Relaxed point defects in CsBeSiH5 (C2/m)

Each is one defect in a periodic cell, named by the atoms that it adds and removes. Nearby atoms may have rearranged, and its site needn't be the most stable one. Unless it was free, the lattice is the bulk crystal's, which may come from another functional.

One Si vacancy (Be8Cs8H40Si7), relaxed in r2SCAN:
63
Lattice="0 10.4027 0 5.6116 -15.604 -8.4222 -7.4639 0 -8.6124" pbc="T T T"
H -1.859 -9.328 -16.968
Si -2.895 -10.473 -14.286
Si -2.801 -5.214 -14.249
H -3.599 -1.252 -13.659
H -3.665 -9.348 -13.632
H -3.346 -6.45 -13.574
H -1.459 -5.112 -13.56
H -1.623 -10.444 -13.474
H -3.568 -4.149 -13.503
H 0.538 -11.702 -11.958
H 0.805 -8.77 -12.002
H -1.369 -7.949 -11.963
H 0.791 -3.6 -12.03
H -1.335 -2.668 -12.024
H 0.424 -6.486 -11.942
Si -0.038 -7.756 -11.27
Si -0.01 -2.545 -11.307
Cs -2.881 -5.236 -10.393
Cs -3.146 -0.037 -10.409
H -5.714 1.995 -10.398
H -5.458 2.697 -10.377
Cs 3.69 -13.066 -10.286
Cs 3.697 -7.728 -10.334
Be -6.648 -0.097 -9.15
Be -0.044 -2.578 -9.067
Be -6.565 5.243 -9.106
Be -0.033 -7.806 -9.033
H -3.086 -2.623 -8.671
H 3.48 -10.398 -8.62
H -0.96 -1.518 -8.569
H -0.914 1.502 -8.554
H -3.068 2.539 -8.599
H -0.948 -6.777 -8.475
H 3.404 -5.219 -8.527
H -0.932 -3.643 -8.54
H 5.552 -14.597 -8.426
H 1.209 -7.799 -8.371
H 1.191 -2.562 -8.39
H -5.416 -0.069 -8.443
H -5.324 5.21 -8.445
H 5.514 -6.318 -8.342
Be -1.836 -2.583 -8.028
Be -1.81 2.527 -7.975
Be 4.699 -10.413 -7.917
Be 4.654 -5.221 -7.877
Cs -5.513 2.554 -6.759
Cs 1.06 0.001 -6.721
Cs -5.534 7.814 -6.688
Cs 1.02 -5.168 -6.632
Si -1.84 -2.584 -5.784
Si -1.725 2.409 -5.731
H -0.564 -2.212 -5.061
H -2.821 -1.694 -5.062
H -2.055 1.081 -5.09
H -0.378 2.665 -5.087
H -2.136 6.499 -5.113
H -2.594 3.331 -4.915
H 1.83 -5.819 -3.546
H -0.426 5.103 -3.426
H 1.158 -3.615 -3.309
Si 0.878 5.422 -2.731
H 0.834 -0.16 -1.95
H 0.006 4.154 -0.023
